Relaxed structures: amorphous Hf79Al12Si9 oxide

A learned potential made each cell by melting and quenching, and DFT then relaxed it at 0 K.

A cell of the glass, with its volume free (Al4Hf27O66Si3), relaxed in r2SCAN+rVV10:
100
Lattice="10.6125 0 0 0 10.6125 0 0 0 10.6125" pbc="T T T"
Hf 9.524 1.944 0.037
O 0.133 0.474 0.248
Hf 1.666 9.941 0.171
O 4.701 4.947 0.264
O 5.062 2.573 0.356
Hf 6.716 9.574 0.539
O 0.497 3.463 0.629
O 8.572 8.262 0.581
O 8.049 0.588 0.691
O 2.758 1.078 0.742
O 7.139 3.83 1.01
Al 7.726 5.474 1.134
O 9.461 5.653 1.065
O 5.595 8.119 1.267
O 0.404 8.258 1.266
O 3.298 6.912 1.493
O 5.708 0.295 1.82
O 2.655 9.41 1.836
O 9.373 2.411 2.018
Hf 5.397 3.586 2.132
Al 9.412 8.768 2.119
Hf 3.768 0.444 2.44
Hf 10.505 4.275 2.411
O 6.775 5.878 2.557
O 7.699 9.357 2.647
Hf 7.875 1.02 2.689
Hf 4.936 6.973 2.747
Hf 1.788 7.537 2.661
O 9.887 10.363 2.785
O 3.881 2.455 2.935
O 1.23 5.644 3.094
O 4.3 4.962 3.181
O 6.684 2.629 3.472
O 1.121 3.026 3.537
O 9.467 7.452 3.465
O 8.887 4.598 3.713
Hf 0.343 1.094 3.779
O 2.253 0.426 3.921
O 3.471 7.791 3.904
Hf 7.938 6.319 4.242
O 6.304 7.815 4.166
Si 7.2 9.177 4.206
O 4.578 10.281 4.212
O 9.012 1.715 4.329
Hf 2.954 3.75 4.302
O 1.172 8.645 4.305
O 6.971 0.13 4.484
Hf 8.048 3.178 5.081
Hf 2.985 9.424 5.151
O 6.71 5.045 5.425
Hf 10.433 7.717 5.428
O 8.283 8.69 5.361
O 4.347 2.72 5.528
Hf 5.367 0.942 5.569
O 0.273 0.7 5.687
O 3.467 5.156 5.821
O 9.111 6.183 5.96
O 1.947 3.114 6.242
O 1.098 6.511 6.273
O 6.942 2.093 6.409
O 9.647 3.447 6.413
O 4.265 8.157 6.366
O 3.891 0.155 6.717
Si 6.527 5.481 6.985
Hf 2.936 6.712 6.971
O 2.033 8.824 6.973
O 10.136 8.974 7.005
O 6.334 10.158 7.002
Hf 0.533 2.004 7.093
Hf 3.687 3.618 7.296
Al 9.399 4.995 7.291
O 6.708 7.072 7.298
Hf 8.09 9.038 7.432
O 7.711 4.753 7.839
O 5.233 5.008 7.851
Si 0.836 9.411 7.892
Hf 4.639 9.289 8.082
O 0.971 0.344 8.223
O 8.586 0.087 8.346
Hf 6.991 1.241 8.271
O 5.166 2.544 8.373
O 2.689 5.192 8.452
O 10.317 5.44 8.724
O 8.829 7.565 8.711
O 2.556 2.688 8.828
O 3.851 7.519 8.818
O 10.404 2.728 8.878
Al 7.18 7.087 9.054
O 6.49 8.67 9.202
O 0.808 8.569 9.314
O 3.252 10.08 9.409
O 5.667 0.268 9.52
O 7.763 2.592 9.479
Hf 1.092 4.159 9.498
Hf 6.207 3.916 9.746
Hf 3.924 1.425 9.774
O 7.032 5.841 10.176
Hf 10.159 7.09 10.24
Hf 3.387 6.249 10.254
O 1.391 5.978 10.555

A cell of the glass, with its volume free (Al4Hf27O66Si3), relaxed in r2SCAN+rVV10:
100
Lattice="10.4654 0 0 0 10.4654 0 0 0 10.4654" pbc="T T T"
O 4.095 2.518 0.016
Si 4.087 0.848 0.13
O 0.775 4.56 0.116
O 9.412 6.259 0.058
O 5.774 8.868 0.207
O 8.013 2.35 0.335
O 5.774 0.847 0.649
O 7.095 6.566 0.684
Al 9.097 0.968 0.849
Hf 6.094 3.006 0.759
Hf 9.431 4.022 0.816
Hf 8.462 7.982 0.948
O 4.935 4.817 1.019
Hf 1.766 9.338 1.084
O 1.518 6.968 1.42
O 3.674 10.317 1.487
O 0.15 0.119 1.583
O 4.444 7.292 1.554
O 8.076 10.022 1.568
Hf 3.119 5.503 1.842
O 2.355 3.514 1.857
O 7.46 4.27 2.004
Hf 5.479 9.657 2.206
O 9.437 2.176 2.415
Hf 6.185 5.994 2.366
O 5.226 2.632 2.459
O 9.873 5.08 2.589
O 6.813 8.114 2.676
O 9.345 7.989 2.818
Si 10.411 0.969 3.013
O 1.699 8.819 3.003
Hf 0.495 6.814 3.23
Al 8.077 9.483 3.345
O 1.375 1.395 3.499
O 1.923 5.386 3.519
O 4.517 5.552 3.452
O 6.498 0.172 3.689
Hf 1.738 3.349 3.894
Hf 8.539 4.108 3.9
O 9.494 0.047 3.997
O 4.33 9.443 3.957
Hf 5.355 2.134 4.252
O 7.077 5.676 4.257
O 3.331 2.507 4.742
O 7.228 2.799 4.704
O 10.277 3.248 4.745
Hf 2.521 8.953 4.837
O 0.972 7.433 5.12
O 7.96 9.029 5.088
O 9.367 5.543 5.284
O 3.368 7.111 5.269
Hf 4.947 5.865 5.393
O 5.168 3.808 5.63
O 5.997 7.521 5.627
Hf 5.74 9.569 5.644
Al 9.614 9.707 5.672
O 0.984 10.068 5.725
Hf 8.013 7.014 5.796
O 1.795 4.29 5.978
O 5.573 1.121 6.07
O 3.809 9.366 6.504
Hf 10.239 4.156 6.642
Hf 2.006 6.379 6.629
Hf 3.302 3.034 6.83
O 9.466 8.186 6.813
Hf 6.535 2.724 6.856
O 8.445 3.286 7.01
O 9.433 0.36 7.082
Al 0.832 0.853 7.064
O 2.608 1.203 7.214
O 3.852 5.484 7.187
O 7.389 5.995 7.326
O 6.506 9.442 7.496
O 0.317 2.467 7.66
O 0.452 5.656 7.884
O 4.923 3.169 7.981
O 1.959 7.723 8.073
Hf 2.927 9.711 8.256
O 7.031 1.567 8.433
O 0.988 10.177 8.436
Hf 9.712 9.196 8.535
Hf 8.97 2.185 8.735
O 2.581 3.687 8.695
O 4.551 0.145 9.13
Hf 4.396 4.829 9.16
O 8.877 4.195 9.294
Hf 7.638 5.869 9.282
O 5.203 6.757 9.279
Hf 6.659 10.15 9.257
O 8.048 8.272 9.392
O 8.802 0.227 9.642
O 6.379 4.341 9.56
Hf 0.993 6.448 9.819
O 3.183 8.526 10.089
O 2.922 5.787 10.214
O 2.369 0.746 10.265
O 0.2 8.463 10.284
O 10.381 2.206 10.416
Hf 1.926 2.843 10.375
Si 4.606 7.73 10.432

A cell of the glass, with its volume free (Al4Hf27O66Si3), relaxed in r2SCAN+rVV10:
100
Lattice="10.8404 0 0 0 10.8404 0 0 0 10.8404" pbc="T T T"
O 3.206 1.673 0.012
Hf 3.205 10.443 0.172
O 1.525 3.502 0.335
O 9.423 4.422 0.334
O 5.646 3.659 0.747
Hf 1.961 5.469 0.84
O 2.403 8.556 0.95
O 4.803 9.433 1.002
Hf 9.455 8.203 1.103
O 0.064 6.383 1.259
O 7.639 9.082 1.506
O 6.578 0.642 1.714
Hf 2.38 2.34 1.841
Al 9.711 5.213 1.839
O 2.566 0.249 2.016
O 3.414 6.281 2.002
O 10.45 9.535 2.2
Hf 5.925 2.442 2.3
O 8.606 6.589 2.304
O 1.8 4.267 2.589
Hf 3.756 8.326 2.555
O 4.043 2.883 2.822
O 7.339 3.623 2.867
O 0.829 1.755 3.078
O 10.116 4.312 3.237
Hf 1.006 10.478 3.235
Hf 6.947 10.135 3.258
O 5.23 9.305 3.639
Si 7.93 7.014 3.748
O 2.169 8.875 3.717
Hf 3.149 5.193 3.794
O 6.435 6.462 3.908
O 8.13 8.537 4.151
O 3.841 7.141 4.344
O 6.033 1.121 4.35
Hf 8.407 4.131 4.372
Hf 0.483 3.192 4.473
O 8.313 10.801 4.643
O 1.587 5.949 4.681
O 9.315 2.391 4.769
O 8.782 6.12 4.822
O 2.826 0.552 4.94
O 2.461 3.503 4.996
O 0.229 10.647 5.057
Al 4.527 0.784 5.286
O 10.786 8.05 5.34
O 4.515 4.79 5.379
Hf 2.039 7.747 5.485
O 7.126 3.527 5.74
Hf 5.427 6.688 5.669
Hf 7.786 1.503 5.811
Hf 9.478 9.605 5.902
O 10.393 4.453 5.992
Si 3.61 3.641 6.138
O 4.437 2.288 6.316
O 0.672 2.164 6.363
Hf 10.089 6.46 6.391
Hf 1.657 0.363 6.568
O 2.626 9.318 6.725
O 4.924 10.675 6.76
O 6.773 5.82 6.887
O 3.7 6.966 6.89
O 6.001 8.176 6.873
O 8.493 0.141 7.199
O 8.85 7.954 7.18
O 1.034 6.737 7.256
Al 10.63 3.296 7.375
O 0.088 10.047 7.441
O 6.661 1.924 7.544
O 8.966 2.747 7.53
O 3.034 4.232 7.528
Hf 7.374 4.055 7.697
Hf 4.341 8.902 7.82
O 2.683 1.462 8.125
O 8.999 5.426 8.072
Hf 4.866 1.22 8.29
Hf 2.559 6.097 8.382
Hf 7.365 7.156 8.433
O 0.641 4.095 8.713
Hf 8.161 1.298 8.979
O 4.761 3.107 9.176
O 3.051 7.916 9.186
O 6.284 5.29 9.261
O 4.291 10.343 9.277
Hf 10.493 10.321 9.334
O 10.159 1.392 9.444
Hf 2.537 3.109 9.418
O 6.176 8.442 9.403
O 7.4 3.17 9.626
O 6.322 0.775 9.772
Hf 10.077 5.579 9.817
O 1.612 10.121 9.849
O 1.15 6.479 9.941
O 8.498 10.235 9.959
Si 5.956 3.88 10.054
O 3.168 5.022 10.057
O 8.659 7.039 10.127
Al 1.593 8.276 10.24
O 10.673 8.58 10.413
Hf 6.534 9.881 10.773

A cell of the glass, with its volume free (Al4Hf26O64Si3), relaxed in r2SCAN+rVV10:
97
Lattice="10.7802 0 0 0 10.7802 0 0 0 10.7802" pbc="T T T"
Hf 0.927 0.934 0.289
O 10.02 8.206 0.341
Hf 4.813 5.009 0.407
O 1.385 7.103 0.443
O 9.16 5.935 0.882
Si 0.715 8.648 0.954
O 10.484 2.106 1.158
O 7.897 3.095 1.209
O 8.353 10.001 1.176
Hf 3.585 2.407 1.448
Hf 9.728 3.913 1.409
O 3.009 4.265 1.4
Hf 8.248 7.677 1.493
O 4.343 6.519 1.688
O 0.169 10.184 1.654
Hf 6.865 0.61 1.937
O 2.221 1.045 1.959
Hf 2.311 6.082 1.99
O 5.5 4.373 2.317
O 5.219 1.692 2.428
O 0.646 4.761 2.416
O 1.336 8.302 2.491
O 6.248 9.657 2.622
Al 9.475 10.267 2.702
O 7.196 6.684 2.908
O 8.364 0.835 3.183
Al 5.538 6.016 3.184
O 9.134 8.55 3.155
Hf 1.705 10.39 3.349
O 3.575 9.776 3.613
O 9.672 3.57 3.678
O 2.332 6.336 3.873
O 10.553 0.279 3.968
Hf 5.443 3.13 3.985
Si 0.087 4.723 3.971
O 10.506 6.346 4.094
Al 1.082 7.493 4.146
Hf 5.288 9.097 4.214
O 4.76 7.176 4.335
O 3.56 2.936 4.386
Hf 8.556 7.167 4.71
Hf 9.289 1.705 4.811
O 5.81 4.939 4.767
O 6.721 1.925 4.893
O 1.266 8.987 4.938
O 2.201 0.692 5.093
O 1.098 4.183 5.071
O 6.855 7.689 5.518
O 8.834 5.401 5.627
Hf 2.074 2.614 5.743
O 9.654 8.228 5.928
O 5.87 10.115 5.85
O 0.111 1.909 6.048
Al 1.894 10.086 6.099
Hf 5.466 6.341 6.211
O 8.771 0.295 6.56
O 8.386 2.674 6.562
Hf 6.692 1.199 6.791
O 3.124 9.175 6.923
O 4.593 1.012 7.015
O 3.689 5.9 7.079
Hf 8.73 4.538 7.323
O 6.81 5.41 7.469
Hf 9.771 9.282 7.509
O 0.841 10.345 7.476
Hf 4.967 9.664 7.626
O 2.712 2.85 7.682
O 10.634 3.752 7.798
Hf 9.861 1.707 7.89
O 5.636 7.745 7.921
O 6.041 2.48 8.354
O 6.591 10.572 8.409
Si 2.98 6.103 8.508
O 8.263 8.481 8.538
O 1.377 5.717 8.577
O 0.307 8.119 8.681
Hf 4.138 1.821 8.783
O 9.002 5.967 8.8
Hf 2.065 9.161 8.801
Hf 7.125 6.821 8.979
O 9.426 0.005 9.142
O 8.619 2.892 9.066
Hf 1.353 3.673 9.128
O 3.184 7.586 9.113
O 3.72 10.597 9.11
O 0.556 1.759 9.255
O 3.504 4.974 9.597
Hf 7.814 9.978 9.948
Hf 10.576 6.447 9.977
Hf 7.032 2.946 10.191
O 6.537 5.127 10.199
O 2.601 2.128 10.422
O 0.195 4.473 10.572
O 6.814 0.907 10.717
O 4.943 2.919 10.722
O 7.029 8.041 10.691
O 1.599 9.66 10.704
